Relaxed crystal structures

Ni5Rh2O8 (P-1), relaxed in r2SCAN+U:
{"group": "P-1", "cell": {"a": 5.122, "b": 5.184, "c": 5.957, "alpha": 90.34, "beta": 73.31, "gamma": 80.54}, "sites": [["Ni", "2i", 0.4846, 0.7543, 0.6301], ["Ni", "2i", -0.0018, 0.5033, 0.2465], ["Ni", "1b", 0, 0, 0.5], ["Rh", "2i", 0.5032, 0.243, 0.8739], ["O", "2i", 0.2692, 0.1382, 0.1926], ["O", "2i", 0.2655, 0.6004, 0.9386], ["O", "2i", 0.2655, 0.1412, 0.6707], ["O", "2i", 0.2419, 0.6358, 0.4353]]}

Ni5Cr2O8 (P-1), relaxed in r2SCAN+U:
{"group": "P-1", "cell": {"a": 5.071, "b": 5.126, "c": 5.871, "alpha": 90.64, "beta": 73.31, "gamma": 80.87}, "sites": [["Ni", "2i", 0.4849, 0.7548, 0.6314], ["Ni", "2i", -0.0033, 0.4971, 0.2454], ["Ni", "1b", 0, 0, 0.5], ["Cr", "2i", 0.5007, 0.2421, 0.875], ["O", "2i", 0.2736, 0.1252, 0.1839], ["O", "2i", 0.2716, 0.5974, 0.9401], ["O", "2i", 0.2667, 0.1413, 0.6759], ["O", "2i", 0.247, 0.6328, 0.4286]]}

NiPtO3 (P21/c), relaxed in r2SCAN+U:
{"group": "P2_1/c", "cell": {"a": 5.184, "b": 5.39, "c": 14.832, "beta": 90.02}, "sites": [["Pt", "4e", -0.0002, 0.266, 0.1766], ["Pt", "4e", 0.5, 0.1707, 0.079], ["Ni", "4e", 0.5007, 0.7387, 0.1807], ["Ni", "4e", 0.9978, 0.6965, 0.0705], ["O", "4e", 0.6488, 0.1132, 0.2025], ["O", "4e", 0.8602, 0.6188, 0.2045], ["O", "4e", 0.3006, 0.4631, 0.1251], ["O", "4e", 0.8426, 0.3463, 0.0543], ["O", "4e", 0.6476, 0.8374, 0.0477], ["O", "4e", 0.1945, 0.9751, 0.1237]]}

NiPtO3 (P21/c), relaxed in r2SCAN+U:
{"group": "P2_1/c", "cell": {"a": 5.191, "b": 5.348, "c": 29.541, "beta": 89.97}, "sites": [["Pt", "4e", -0.001, 0.2669, 0.0888], ["Pt", "4e", 0.4997, 0.1716, 0.0398], ["Pt", "4e", -0.0004, 0.7682, 0.1625], ["Pt", "4e", 0.4995, 0.6856, 0.2133], ["Ni", "4e", 0.4996, 0.7395, 0.0918], ["Ni", "4e", 0.9973, 0.6978, 0.0353], ["Ni", "4e", 0.4963, 0.2463, 0.1605], ["Ni", "4e", 0.0024, 0.2077, 0.216], ["O", "4e", 0.6471, 0.1154, 0.1017], ["O", "4e", 0.8593, 0.6212, 0.1029], ["O", "4e", 0.3, 0.4652, 0.0633], ["O", "4e", 0.8428, 0.3461, 0.0273], ["O", "4e", 0.6472, 0.8369, 0.0239], ["O", "4e", 0.1949, 0.9751, 0.0624], ["O", "4e", 0.3507, 0.6059, 0.1513], ["O", "4e", 0.1395, 0.1209, 0.1485], ["O", "4e", 0.6974, 0.97, 0.1869], ["O", "4e", 0.1479, 0.8471, 0.2243], ["O", "4e", 0.3595, 0.3324, 0.2272], ["O", "4e", 0.8024, 0.4836, 0.1893]]}

NiPdO3 (P21/c), relaxed in r2SCAN:
{"group": "P2_1/n", "cell": {"a": 5.13, "b": 5.258, "c": 7.274, "beta": 89.97}, "sites": [["Pd", "4e", 0.7497, 0.0399, 0.103], ["Ni", "4e", 0.2519, 0.5227, 0.1119], ["O", "4e", 0.3924, 0.8824, 0.1511], ["O", "4e", 0.6075, 0.3982, 0.1538], ["O", "4e", 0.0522, 0.2513, 0.0021]]}

NiPtO3 (P-1), relaxed in r2SCAN+U:
{"group": "P-1", "cell": {"a": 5.193, "b": 5.34, "c": 18.786, "alpha": 82.61, "beta": 82.01, "gamma": 90.05}, "sites": [["Pt", "2i", 0.9275, 0.2025, 0.1423], ["Pt", "2i", 0.4676, 0.1429, 0.0637], ["Pt", "2i", 0.8688, 0.6503, 0.2603], ["Pt", "2i", 0.3278, 0.5307, 0.3418], ["Pt", "2i", 0.2703, 0.9771, 0.4593], ["Ni", "2i", 0.4257, 0.673, 0.1472], ["Ni", "2i", 0.9688, 0.6724, 0.0566], ["Ni", "2i", 0.3672, 0.1299, 0.2571], ["Ni", "2i", 0.8287, 0.051, 0.346], ["Ni", "2i", 0.7693, 0.5017, 0.455], ["O", "2i", 0.5651, 0.0416, 0.163], ["O", "2i", 0.7764, 0.5467, 0.1648], ["O", "2i", 0.249, 0.4195, 0.1014], ["O", "2i", 0.821, 0.3262, 0.0437], ["O", "2i", 0.6279, 0.8194, 0.0383], ["O", "2i", 0.1447, 0.9298, 0.1001], ["O", "2i", 0.2289, 0.4963, 0.2425], ["O", "2i", 0.0201, 0.0133, 0.2379], ["O", "2i", 0.5472, 0.8345, 0.2995], ["O", "2i", 0.9674, 0.6842, 0.3595], ["O", "2i", 0.1765, 0.1673, 0.3641], ["O", "2i", 0.6498, 0.3461, 0.3033], ["O", "2i", 0.6309, 0.1468, 0.4416], ["O", "2i", 0.4208, 0.6338, 0.4372], ["O", "2i", 0.9483, 0.7573, 0.498]]}
